Relaxed structures from a DFT study of interstitial H next to interstitial H in Y2O3 (Ia-3)

They can include metastable forms and reference structures, such as a clean host or a free molecule. Learned potentials proposed many of the starting structures, and made any amorphous part.

A periodic cell (H2O96Y64, charge +2), relaxed in HSE06:
162
Lattice="0 -10.5872 -10.5872 10.5872 0 10.5872 -10.5872 -10.5872 0" pbc="T T T"
O -1.606 -11.834 -9.427
O -4.102 -14.28 -9.313
O -6.56 -17.059 -8.987
Y -7.954 -18.516 -7.941
Y -4.944 -15.885 -7.942
Y -2.64 -13.236 -7.926
Y -0.353 -10.554 -7.934
O -6.56 -14.73 -6.893
O -4.013 -11.756 -6.903
O 1.272 -9.428 -6.898
O -4.124 -17.49 -6.562
O -1.138 -12.183 -6.572
O -6.454 -19.534 -6.546
O -8.985 -17.152 -6.457
O -3.677 -14.615 -6.455
O -1.608 -9.31 -6.459
Y -5.291 -13.238 -5.641
Y -0.01 -7.93 -5.639
Y -2.653 -16.229 -5.286
Y -7.947 -15.536 -5.304
Y -2.648 -10.928 -5.302
Y 2.632 -10.216 -5.269
Y -5.285 -18.518 -4.935
Y -0.013 -13.232 -4.94
O 1.606 -11.864 -4.153
O -3.688 -19.899 -4.132
O -6.903 -17.151 -4.134
O -1.6 -14.614 -4.144
O -3.688 -9.319 -4.135
O -1.165 -17.486 -4.022
O -6.452 -14.272 -3.999
O -4.136 -12.191 -4.026
O 1.148 -8.988 -4.024
O -1.161 -6.894 -4.025
O -4.033 -17.03 -3.684
O -9.317 -14.717 -3.687
O 1.272 -14.729 -3.712
O -1.266 -11.751 -3.701
O 4.025 -9.429 -3.69
Y -5.655 -15.908 -2.676
Y -7.965 -13.229 -2.676
Y -2.62 -13.229 -2.678
Y -4.938 -10.57 -2.658
Y 2.635 -7.97 -2.67
Y -0.347 -5.295 -2.655
Y -2.648 -18.527 -2.644
Y -0.343 -15.883 -2.649
Y 2.652 -13.239 -2.646
Y 0.344 -10.596 -2.642
Y 5.64 -10.589 -2.641
Y -2.647 -7.935 -2.65
O -1.268 -20.006 -1.605
O 1.268 -17.042 -1.607
O -4.035 -14.733 -1.63
O 4.027 -11.754 -1.608
O -1.269 -9.432 -1.605
O 1.272 -6.484 -1.626
O -6.561 -11.746 -1.545
O -1.168 -14.279 -1.277
O -9.428 -12.177 -1.268
O 1.157 -12.201 -1.278
O -4.129 -8.988 -1.266
O 6.455 -8.98 -1.266
O 4.145 -6.927 -1.282
O -1.158 -3.67 -1.276
O -1.615 -17.139 -1.151
O 3.694 -14.615 -1.159
O -3.666 -11.859 -1.193
O 6.905 -11.856 -1.156
O 1.605 -9.323 -1.158
O -1.598 -6.559 -1.163
O -6.975 -14.608 -1.1
Y -5.235 -13.268 -0.507
Y -0.014 -7.953 -0.359
Y -0.012 -18.512 -0.344
Y 5.3 -13.237 -0.342
Y 2.647 -16.226 -0.001
Y -2.644 -15.535 -0.006
Y -7.977 -10.874 -0.044
Y 2.649 -10.943 -0.001
Y -2.639 -10.243 -0.003
Y 7.931 -10.225 -0.004
Y 2.691 -5.804 -0.05
Y -2.638 -4.947 -0.006
Y -0.001 -13.234 0.341
Y -5.285 -7.937 0.342
H 2.421 -3.519 0.307
Y -0.084 -2.563 0.306
Y 5.314 -7.963 0.363
O 1.802 -3.874 0.981
O 1.593 -14.615 1.158
O -1.609 -11.858 1.16
O -6.869 -9.387 1.185
O 3.685 -9.322 1.161
O -3.68 -6.563 1.154
O 6.886 -6.531 1.166
O 1.16 -17.49 1.269
O -4.231 -14.19 1.281
O 4.139 -12.2 1.272
O -1.15 -8.979 1.269
O 9.423 -8.968 1.27
O 1.157 -6.846 1.262
O -6.273 -12.363 1.414
O -1.299 -14.726 1.599
O 1.268 -11.751 1.602
O -4.011 -9.416 1.618
O 6.564 -9.42 1.61
O 4.025 -6.484 1.612
O -1.181 -4.11 1.58
O 1.316 -1.142 1.598
H -5.599 -12.988 1.766
Y 0.338 -15.878 2.644
Y 2.645 -13.238 2.644
Y -0.343 -10.591 2.645
Y 4.949 -10.599 2.647
Y -2.639 -7.94 2.643
Y -2.635 -13.226 2.656
Y -5.59 -10.479 2.736
Y 2.651 -7.967 2.663
Y 7.937 -7.924 2.651
Y 0.302 -5.359 2.684
Y 5.617 -5.294 2.653
Y 2.565 -2.555 2.841
O -4.031 -11.743 3.692
O 1.269 -9.434 3.696
O -1.261 -6.445 3.687
O 9.311 -6.446 3.692
O 3.99 -4.084 3.671
O 1.154 -14.28 4.022
O -1.166 -12.191 4.023
O 4.131 -8.988 4.025
O 6.436 -6.889 4.021
O 1.123 -3.71 3.984
O 3.694 -11.863 4.138
O -1.605 -9.314 4.136
O 1.595 -6.573 4.137
O 6.88 -4.021 4.13
O 3.698 -1.23 4.158
Y -0.002 -7.961 4.966
Y 5.309 -2.647 4.971
Y -2.64 -10.926 5.302
Y 2.652 -10.25 5.294
Y 7.933 -5.636 5.295
Y 2.651 -4.969 5.309
Y -0.008 -13.238 5.633
Y 5.296 -7.943 5.638
O 3.686 -6.569 6.449
O 8.98 -4.023 6.45
O 1.599 -11.858 6.455
O 1.157 -8.986 6.57
O 4.137 -3.703 6.557
O 6.453 -1.6 6.565
O -1.272 -11.743 6.897
O 4.02 -9.436 6.906
O 6.561 -6.457 6.897
Y 0.328 -10.577 7.921
Y 2.649 -7.931 7.934
Y 4.953 -5.299 7.948
Y 7.93 -2.649 7.933
O 6.571 -4.143 8.986
O 4.134 -6.91 9.318
O 1.606 -9.319 9.439

A periodic cell (H2O96Y64), relaxed in HSE06:
162
Lattice="0 -10.5872 -10.5872 10.5872 0 10.5872 -10.5872 -10.5872 0" pbc="T T T"
O -1.595 -11.84 -9.45
O -4.15 -14.28 -9.259
O -6.556 -17.018 -8.965
Y -4.992 -15.903 -7.954
Y -2.646 -13.139 -8.024
Y -7.941 -18.53 -7.936
Y -0.333 -10.57 -7.943
O -6.51 -14.677 -6.876
O -4.055 -11.729 -6.897
O 1.279 -9.428 -6.901
O -6.443 -19.563 -6.562
O -4.134 -17.433 -6.555
O -1.178 -12.199 -6.584
O -8.978 -17.154 -6.455
O -1.587 -9.313 -6.458
O -3.552 -14.483 -6.246
H -2.988 -14.079 -5.557
Y 0.002 -7.933 -5.636
Y -5.47 -13.051 -5.535
Y -7.935 -15.543 -5.288
Y -2.636 -10.927 -5.297
Y 2.651 -10.24 -5.292
Y -2.594 -16.385 -5.244
Y 0.008 -13.229 -4.959
Y -5.304 -18.54 -4.935
O -1.655 -14.619 -4.207
O -3.7 -9.327 -4.156
O -3.689 -19.912 -4.134
O -6.899 -17.177 -4.136
O -4.006 -12.248 -4.056
O 1.611 -11.858 -4.146
H -6.507 -11.769 -4.092
O -1.141 -17.524 -4.01
O -6.439 -14.364 -4.03
O 1.163 -8.982 -4.027
O -1.156 -6.899 -4.02
O -4.015 -17.083 -3.667
O -9.301 -14.708 -3.701
O 1.246 -14.717 -3.695
O -1.238 -11.753 -3.699
O 4.026 -9.435 -3.685
Y 2.64 -13.233 -2.65
Y -7.848 -13.132 -2.737
Y -5.015 -10.652 -2.731
Y 0.349 -10.584 -2.653
Y -2.652 -18.557 -2.618
Y -5.634 -15.887 -2.637
Y -0.346 -15.888 -2.642
Y -2.63 -13.227 -2.627
Y 5.637 -10.599 -2.647
Y -2.664 -7.955 -2.648
Y 2.645 -7.941 -2.643
Y -0.332 -5.285 -2.65
O -1.277 -20.019 -1.589
O 1.252 -17.011 -1.592
O -4.012 -14.729 -1.6
O 4.021 -11.753 -1.616
O -1.273 -9.431 -1.613
O 1.27 -6.454 -1.605
O -6.549 -11.72 -1.506
O -1.141 -14.294 -1.283
O -9.407 -12.18 -1.283
O 1.153 -12.191 -1.28
O -4.15 -8.994 -1.285
O 6.442 -8.989 -1.267
O 4.13 -6.901 -1.265
O -1.159 -3.693 -1.263
O -1.61 -17.157 -1.159
O -6.888 -14.595 -1.176
O 3.681 -14.604 -1.157
O -3.693 -11.867 -1.183
O 1.6 -9.316 -1.162
O -1.611 -6.564 -1.154
O 6.894 -11.86 -1.143
Y 0 -18.525 -0.338
Y -5.298 -13.233 -0.334
Y 5.283 -13.234 -0.349
Y -0.003 -7.94 -0.348
Y 2.639 -16.222 -0.003
Y -2.649 -15.539 0.003
Y -7.943 -10.922 0.01
Y 2.64 -10.933 -0.012
Y -2.665 -10.25 -0.027
Y 7.931 -10.227 -0.002
Y 2.648 -5.626 -0.01
Y -2.642 -4.954 0.006
Y -0.007 -13.234 0.339
Y -5.292 -7.957 0.322
Y 0.03 -2.646 0.323
Y 5.285 -7.931 0.35
O 1.591 -14.619 1.141
O -1.614 -11.86 1.147
O 3.68 -9.309 1.149
O 4.131 -12.189 1.233
O -6.896 -9.304 1.166
O -3.702 -6.564 1.164
O 6.899 -6.564 1.159
O 1.601 -4.022 1.159
O 1.167 -17.489 1.274
O -4.133 -14.28 1.275
O -6.45 -12.195 1.298
O -1.165 -8.985 1.265
O 9.43 -8.978 1.275
O 1.155 -6.894 1.27
O -1.271 -14.722 1.601
O 1.26 -11.753 1.579
O -4.025 -9.431 1.598
O 6.564 -9.421 1.6
O 4.022 -6.446 1.605
O -1.284 -4.11 1.617
O 1.266 -1.161 1.61
Y 0.345 -15.881 2.646
Y -2.649 -13.233 2.644
Y 2.642 -13.24 2.61
Y -5.638 -10.589 2.649
Y -0.339 -10.594 2.646
Y 4.925 -10.572 2.623
Y -2.641 -7.958 2.628
Y 0.342 -5.293 2.646
Y 2.65 -2.644 2.649
Y 2.645 -7.948 2.658
Y 7.937 -7.936 2.654
Y 5.64 -5.291 2.65
O -4.027 -11.745 3.691
O 1.278 -9.44 3.692
O -1.259 -6.487 3.686
O 9.32 -6.449 3.691
O 4.023 -4.133 3.692
O 1.171 -14.285 4.012
O -1.163 -12.195 4.017
O 3.603 -11.815 3.999
O 4.147 -8.979 4.036
O 6.459 -6.887 4.023
O 1.156 -3.686 4.019
O -1.61 -9.322 4.132
O 1.607 -6.561 4.135
O 6.9 -4.02 4.14
O 3.687 -1.266 4.14
Y 0.044 -7.986 4.937
Y 5.293 -2.646 4.948
Y -2.648 -10.941 5.295
Y 7.942 -5.638 5.299
Y 2.644 -4.938 5.291
Y 2.721 -10.287 5.373
Y -0.007 -13.241 5.635
Y 5.286 -7.915 5.65
O 1.503 -11.841 6.435
O 3.68 -6.521 6.461
O 8.977 -4.027 6.464
O 1.174 -8.986 6.576
O 4.128 -3.676 6.567
O 6.446 -1.613 6.57
O -1.3 -11.747 6.911
O 6.564 -6.442 6.906
O 4.037 -9.293 6.95
Y 0.334 -10.59 7.943
Y 2.637 -7.913 7.945
Y 4.944 -5.284 7.944
Y 7.94 -2.65 7.946
O 6.562 -4.138 9.011
O 4.127 -6.875 9.332
O 1.596 -9.301 9.439

A periodic cell (H2O96Y64, charge +2), relaxed in DD-r2SCAN (26.7% exact exchange):
162
Lattice="0 -10.5661 -10.5661 10.5661 0 10.5661 -10.5661 -10.5661 0" pbc="T T T"
O -1.606 -11.809 -9.407
O -4.095 -14.25 -9.295
O -6.547 -17.024 -8.968
Y -7.939 -18.478 -7.925
Y -4.936 -15.852 -7.926
Y -2.636 -13.209 -7.91
Y -0.353 -10.531 -7.918
O -6.547 -14.699 -6.879
O -4.006 -11.731 -6.889
O 1.269 -9.41 -6.885
O -1.135 -12.159 -6.558
O -6.442 -19.492 -6.532
O -4.116 -17.455 -6.55
O -8.968 -17.117 -6.444
O -3.67 -14.585 -6.442
O -1.606 -9.291 -6.446
Y -5.281 -13.211 -5.628
Y -0.011 -7.913 -5.626
Y -2.647 -16.194 -5.276
Y -7.931 -15.506 -5.292
Y -2.644 -10.903 -5.29
Y 2.628 -10.194 -5.258
Y -5.274 -18.479 -4.927
Y -0.015 -13.206 -4.929
O -3.68 -19.859 -4.125
O -6.89 -17.115 -4.125
O -1.598 -14.584 -4.134
O 1.604 -11.84 -4.147
O -3.681 -9.299 -4.127
O -1.162 -17.451 -4.014
O -6.439 -14.242 -3.991
O -4.129 -12.166 -4.017
O 1.145 -8.968 -4.016
O -1.16 -6.88 -4.017
O -4.024 -16.995 -3.676
O -9.298 -14.686 -3.679
O 1.269 -14.699 -3.703
O -1.264 -11.726 -3.693
O 4.018 -9.408 -3.682
Y -5.641 -15.875 -2.668
Y -7.947 -13.201 -2.668
Y -2.616 -13.203 -2.671
Y -4.93 -10.548 -2.652
Y 2.63 -7.952 -2.664
Y -2.642 -18.489 -2.639
Y -0.341 -15.851 -2.643
Y 2.647 -13.212 -2.641
Y 0.341 -10.574 -2.638
Y 5.627 -10.566 -2.636
Y -2.642 -7.919 -2.645
Y -0.345 -5.283 -2.65
O -1.265 -19.967 -1.601
O 1.265 -17.008 -1.603
O -4.026 -14.703 -1.627
O 4.019 -11.729 -1.605
O -1.267 -9.412 -1.603
O 1.269 -6.468 -1.622
O -6.547 -11.723 -1.542
O -1.166 -14.249 -1.274
O -9.406 -12.155 -1.261
O 1.155 -12.176 -1.276
O -4.122 -8.969 -1.263
O 6.442 -8.96 -1.264
O 4.137 -6.912 -1.279
O -1.156 -3.661 -1.273
O 3.686 -14.585 -1.158
O -3.659 -11.835 -1.188
O 6.892 -11.832 -1.154
O 1.602 -9.302 -1.156
O -1.595 -6.545 -1.161
O -1.612 -17.104 -1.149
O -6.959 -14.578 -1.096
Y -5.225 -13.241 -0.501
Y -0.013 -7.935 -0.357
Y -0.012 -18.475 -0.342
Y 5.289 -13.21 -0.34
Y 2.641 -16.191 -0.001
Y -2.639 -15.505 -0.004
Y -7.957 -10.854 -0.039
Y 2.644 -10.918 -0.001
Y -2.633 -10.224 -0.002
Y 7.914 -10.205 -0.004
Y 2.685 -5.787 -0.05
Y -2.634 -4.938 -0.006
Y -0.001 -13.207 0.339
Y -5.274 -7.92 0.339
H 2.399 -3.504 0.332
Y -0.087 -2.557 0.304
Y 5.302 -7.946 0.36
O 1.787 -3.872 0.994
O 1.591 -14.585 1.155
O -1.606 -11.834 1.158
O -6.856 -9.366 1.184
O 3.677 -9.302 1.158
O -3.672 -6.548 1.151
O 6.871 -6.517 1.164
O 1.157 -17.454 1.267
O -4.22 -14.162 1.276
O 4.13 -12.174 1.269
O -1.147 -8.96 1.266
O 9.403 -8.949 1.267
O 1.155 -6.833 1.258
O -6.278 -12.332 1.405
O -1.296 -14.696 1.597
O 1.266 -11.726 1.599
O -4.003 -9.396 1.615
O 6.55 -9.401 1.608
O 4.015 -6.468 1.608
O -1.182 -4.1 1.577
O 1.308 -1.142 1.596
H -5.615 -12.948 1.772
Y 0.335 -15.845 2.639
Y 2.64 -13.211 2.639
Y -0.341 -10.569 2.64
Y 4.94 -10.577 2.643
Y -2.633 -7.921 2.637
Y 7.919 -7.907 2.646
Y 5.603 -5.281 2.647
Y -2.629 -13.2 2.65
Y -5.579 -10.455 2.731
Y 2.644 -7.95 2.657
Y 0.304 -5.342 2.674
Y 2.551 -2.544 2.841
O -4.024 -11.72 3.681
O 1.265 -9.414 3.688
O -1.258 -6.43 3.679
O 9.292 -6.432 3.684
O 3.98 -4.07 3.659
O 1.152 -14.25 4.015
O -1.164 -12.166 4.016
O 4.122 -8.969 4.017
O 6.422 -6.874 4.013
O 1.118 -3.702 3.982
O 3.685 -11.839 4.131
O -1.602 -9.294 4.128
O 1.593 -6.557 4.127
O 6.865 -4.012 4.121
O 3.693 -1.223 4.149
Y -0.002 -7.943 4.957
Y 5.298 -2.64 4.963
Y -2.635 -10.902 5.29
Y 2.646 -10.23 5.283
Y 7.916 -5.622 5.284
Y 2.645 -4.96 5.297
Y -0.008 -13.21 5.621
Y 5.285 -7.927 5.625
O 1.597 -11.833 6.444
O 3.678 -6.555 6.436
O 8.961 -4.014 6.436
O 4.128 -3.694 6.542
O 1.154 -8.967 6.557
O 6.44 -1.595 6.551
O -1.269 -11.719 6.884
O 4.012 -9.417 6.893
O 6.547 -6.443 6.884
Y 0.328 -10.556 7.908
Y 2.643 -7.916 7.919
Y 4.944 -5.288 7.932
Y 7.914 -2.642 7.916
O 6.557 -4.133 8.968
O 4.125 -6.895 9.3
O 1.604 -9.301 9.422

A periodic cell (H2O96Y64), relaxed in DD-r2SCAN (26.7% exact exchange):
162
Lattice="0 -10.5661 -10.5661 10.5661 0 10.5661 -10.5661 -10.5661 0" pbc="T T T"
O -1.588 -11.817 -9.432
O -4.14 -14.252 -9.243
O -6.54 -16.984 -8.945
Y -2.641 -13.114 -8.01
Y -7.922 -18.493 -7.92
Y -4.979 -15.867 -7.933
Y -0.329 -10.551 -7.927
O -6.498 -14.648 -6.863
O -4.047 -11.71 -6.883
O 1.278 -9.411 -6.888
O -1.176 -12.179 -6.571
O -6.428 -19.525 -6.548
O -4.124 -17.4 -6.54
O -8.958 -17.121 -6.442
O -1.583 -9.297 -6.445
O -3.555 -14.461 -6.243
H -3.005 -14.041 -5.562
Y 0.004 -7.919 -5.623
Y -5.459 -13.027 -5.525
Y -7.918 -15.516 -5.277
Y -2.629 -10.906 -5.286
Y 2.648 -10.223 -5.281
Y -2.588 -16.348 -5.233
Y 0.009 -13.205 -4.951
Y -5.291 -18.503 -4.927
O -1.648 -14.593 -4.196
O -3.679 -19.873 -4.126
O -6.884 -17.143 -4.128
O -3.993 -12.231 -4.052
O 1.61 -11.836 -4.138
H -6.489 -11.744 -4.087
O -3.691 -9.311 -4.148
O -1.137 -17.491 -4.002
O -6.425 -14.337 -4.023
O 1.163 -8.965 -4.02
O -1.153 -6.887 -4.012
O -4.005 -17.048 -3.66
O -9.28 -14.678 -3.691
O 1.246 -14.689 -3.688
O -1.234 -11.731 -3.692
O 4.02 -9.418 -3.678
Y -7.833 -13.108 -2.73
Y -5.003 -10.631 -2.726
Y -2.644 -18.521 -2.614
Y -5.62 -15.857 -2.632
Y -0.341 -15.857 -2.637
Y -2.621 -13.204 -2.622
Y 2.636 -13.208 -2.645
Y 0.348 -10.564 -2.648
Y 5.626 -10.579 -2.642
Y -2.657 -7.94 -2.643
Y 2.641 -7.926 -2.637
Y -0.329 -5.276 -2.644
O -1.272 -19.98 -1.586
O 1.251 -16.979 -1.587
O -4.003 -14.701 -1.597
O 4.014 -11.73 -1.613
O -1.269 -9.414 -1.61
O 1.268 -6.443 -1.602
O -6.534 -11.698 -1.503
O -1.137 -14.268 -1.279
O -9.385 -12.158 -1.281
O 1.152 -12.168 -1.278
O -4.142 -8.979 -1.283
O 6.431 -8.972 -1.264
O 4.123 -6.888 -1.263
O -1.155 -3.687 -1.26
O -1.606 -17.124 -1.157
O -6.875 -14.567 -1.174
O 3.675 -14.576 -1.155
O -3.684 -11.845 -1.182
O 1.599 -9.299 -1.16
O -1.607 -6.552 -1.152
O 6.882 -11.838 -1.14
Y 0.002 -18.489 -0.335
Y -5.286 -13.208 -0.332
Y 5.274 -13.209 -0.347
Y -0.001 -7.926 -0.346
Y 2.636 -16.189 -0.001
Y -2.642 -15.512 0.003
Y -7.925 -10.9 0.011
Y 2.636 -10.911 -0.012
Y -2.658 -10.232 -0.026
Y 7.918 -10.209 -0.002
Y 2.644 -5.614 -0.01
Y -2.636 -4.947 0.006
Y -0.006 -13.208 0.336
Y -5.28 -7.94 0.321
Y 5.276 -7.916 0.348
Y 0.031 -2.642 0.32
O 1.588 -14.591 1.139
O -1.61 -11.838 1.145
O 3.674 -9.292 1.146
O 4.124 -12.167 1.231
O -6.881 -9.286 1.165
O -3.693 -6.551 1.164
O 6.887 -6.553 1.157
O 1.599 -4.016 1.157
O 1.167 -17.456 1.272
O -4.124 -14.253 1.273
O -6.435 -12.172 1.295
O -1.162 -8.968 1.263
O 9.412 -8.961 1.273
O 1.154 -6.882 1.268
O -1.268 -14.694 1.599
O 1.258 -11.73 1.576
O -4.016 -9.412 1.595
O 6.553 -9.404 1.598
O 4.015 -6.435 1.602
O -1.28 -4.103 1.614
O 1.265 -1.161 1.607
Y 0.343 -15.851 2.641
Y -2.642 -13.207 2.639
Y 2.636 -13.215 2.604
Y -5.624 -10.569 2.644
Y -0.334 -10.574 2.641
Y 4.917 -10.552 2.617
Y -2.635 -7.942 2.624
Y 7.922 -7.923 2.649
Y 0.341 -5.283 2.641
Y 5.629 -5.282 2.645
Y 2.646 -2.64 2.644
Y 2.641 -7.933 2.653
O -4.017 -11.723 3.684
O 1.279 -9.423 3.686
O -1.255 -6.473 3.68
O 9.303 -6.438 3.684
O 4.017 -4.126 3.684
O 1.169 -14.258 4.004
O -1.16 -12.172 4.009
O 3.594 -11.791 3.988
O 4.141 -8.962 4.028
O 6.448 -6.875 4.016
O 1.155 -3.68 4.011
O -1.605 -9.304 4.125
O 1.605 -6.549 4.126
O 6.889 -4.013 4.131
O 3.682 -1.265 4.132
Y 0.045 -7.97 4.93
Y 5.284 -2.642 4.94
Y -2.641 -10.919 5.284
Y 7.928 -5.626 5.288
Y 2.641 -4.931 5.281
Y 2.715 -10.267 5.361
Y -0.006 -13.215 5.622
Y 5.277 -7.901 5.637
O 1.502 -11.818 6.422
O 3.674 -6.509 6.448
O 8.961 -4.02 6.452
O 1.173 -8.968 6.563
O 4.122 -3.67 6.554
O 6.435 -1.611 6.557
O -1.295 -11.724 6.898
O 4.032 -9.275 6.938
O 6.553 -6.431 6.892
Y 0.334 -10.57 7.927
Y 2.633 -7.898 7.931
Y 4.937 -5.275 7.928
Y 7.925 -2.646 7.931
O 6.55 -4.131 8.992
O 4.121 -6.862 9.314
O 1.594 -9.284 9.421

A periodic cell (H2O96Y64, charge +2), relaxed in r2SCAN:
162
Lattice="0 -10.6089 -10.6089 10.6089 0 10.6089 -10.6089 -10.6089 0" pbc="T T T"
O -1.613 -11.859 -9.447
O -4.114 -14.308 -9.33
O -6.576 -17.09 -9.005
Y -7.971 -18.553 -7.957
Y -4.957 -15.916 -7.958
Y -0.353 -10.574 -7.95
Y -2.646 -13.263 -7.942
O -6.576 -14.761 -6.907
O -4.02 -11.777 -6.917
O 1.276 -9.449 -6.912
O -6.466 -19.571 -6.56
O -4.134 -17.525 -6.578
O -1.138 -12.208 -6.586
O -9.004 -17.188 -6.468
O -3.685 -14.642 -6.466
O -1.613 -9.326 -6.47
Y -5.302 -13.264 -5.65
Y -0.011 -7.945 -5.648
Y -2.657 -16.259 -5.297
Y -7.964 -15.569 -5.314
Y -2.654 -10.946 -5.312
Y 2.638 -10.237 -5.279
Y -0.015 -13.259 -4.95
Y -5.295 -18.554 -4.947
O -1.605 -14.641 -4.153
O 1.61 -11.889 -4.164
O -3.695 -19.937 -4.143
O -6.918 -17.186 -4.144
O -3.696 -9.335 -4.145
O -1.165 -17.521 -4.029
O -6.463 -14.3 -4.006
O -4.147 -12.215 -4.032
O 1.147 -9.004 -4.03
O -1.163 -6.907 -4.031
O -4.039 -17.061 -3.69
O 1.276 -14.761 -3.718
O -9.334 -14.748 -3.694
O -1.271 -11.771 -3.708
O 4.032 -9.448 -3.697
Y -5.664 -15.939 -2.679
Y -0.341 -15.915 -2.654
Y -7.98 -13.255 -2.68
Y -2.627 -13.256 -2.682
Y 2.658 -13.266 -2.652
Y -4.951 -10.591 -2.663
Y -2.653 -7.951 -2.655
Y 2.64 -7.985 -2.675
Y -0.346 -5.304 -2.66
Y -2.653 -18.564 -2.65
Y 0.341 -10.617 -2.648
Y 5.649 -10.609 -2.646
O -1.272 -20.049 -1.607
O 1.272 -17.075 -1.61
O -4.041 -14.764 -1.634
O -6.575 -11.768 -1.55
O 4.033 -11.775 -1.612
O -1.274 -9.452 -1.609
O 1.275 -6.493 -1.63
O -1.168 -14.307 -1.281
O -9.447 -12.204 -1.27
O 1.157 -12.226 -1.283
O -4.14 -9.005 -1.27
O 6.466 -8.996 -1.271
O 4.155 -6.941 -1.286
O -1.159 -3.676 -1.281
O -1.619 -17.175 -1.151
O 3.7 -14.642 -1.16
O -3.673 -11.883 -1.192
O 6.92 -11.881 -1.156
O 1.608 -9.339 -1.159
O -1.602 -6.573 -1.164
O -6.989 -14.636 -1.1
Y -5.247 -13.294 -0.504
Y -0.014 -7.968 -0.357
Y -0.012 -18.55 -0.342
Y 5.311 -13.263 -0.34
Y 2.652 -16.256 -0.001
Y -2.65 -15.568 -0.005
Y 2.654 -10.962 -0.001
Y -7.989 -10.897 -0.039
Y -2.644 -10.266 -0.002
Y 7.946 -10.247 -0.004
Y 2.696 -5.811 -0.05
Y -2.644 -4.958 -0.005
Y -0.001 -13.261 0.339
Y -5.296 -7.953 0.34
H 2.416 -3.518 0.326
Y -0.086 -2.567 0.305
Y 5.324 -7.978 0.361
O 1.795 -3.887 0.996
O 1.597 -14.642 1.158
O -1.613 -11.884 1.161
O -6.883 -9.401 1.187
O 3.692 -9.339 1.161
O -3.687 -6.577 1.154
O 6.899 -6.545 1.167
O 1.159 -17.524 1.274
O -4.241 -14.218 1.284
O 4.149 -12.224 1.276
O -1.15 -8.996 1.273
O 9.443 -8.984 1.274
O 1.158 -6.862 1.264
O -6.301 -12.381 1.412
O -1.304 -14.757 1.603
O 1.273 -11.772 1.606
O -4.017 -9.436 1.621
O 6.578 -9.44 1.614
O 4.031 -6.494 1.616
O -1.189 -4.118 1.583
O 1.315 -1.142 1.603
H -5.629 -13.007 1.776
Y 0.336 -15.909 2.649
Y 2.65 -13.264 2.65
Y -2.644 -7.954 2.648
Y -2.64 -13.253 2.662
Y -0.341 -10.612 2.65
Y 4.961 -10.62 2.653
Y -5.601 -10.498 2.741
Y 2.655 -7.982 2.668
Y 7.951 -7.938 2.657
Y 0.304 -5.365 2.685
Y 5.624 -5.303 2.658
Y 2.562 -2.554 2.853
O -4.038 -11.765 3.697
O 1.273 -9.455 3.704
O -1.264 -6.454 3.693
O 9.327 -6.456 3.699
O 3.994 -4.09 3.676
O 1.154 -14.308 4.029
O -1.167 -12.215 4.03
O 4.141 -9.005 4.032
O 6.446 -6.902 4.028
O 1.12 -3.717 3.996
O 3.7 -11.889 4.149
O -1.609 -9.329 4.147
O 1.6 -6.587 4.146
O 6.893 -4.026 4.14
O 3.708 -1.231 4.169
Y -0.001 -7.975 4.978
Y 5.319 -2.651 4.984
Y -2.646 -10.945 5.312
Y 2.657 -10.272 5.305
Y 7.948 -5.644 5.306
Y 2.656 -4.981 5.319
Y -0.008 -13.264 5.642
Y 5.306 -7.958 5.647
O 1.603 -11.883 6.467
O 3.693 -6.583 6.46
O 8.998 -4.029 6.461
O 1.157 -9.003 6.586
O 4.147 -3.709 6.572
O 6.464 -1.602 6.58
O -1.276 -11.764 6.912
O 4.026 -9.456 6.921
O 6.576 -6.467 6.912
Y 0.328 -10.599 7.94
Y 7.946 -2.653 7.949
Y 2.654 -7.948 7.951
Y 4.965 -5.309 7.964
O 6.586 -4.152 9.004
O 4.144 -6.923 9.335
O 1.611 -9.337 9.462
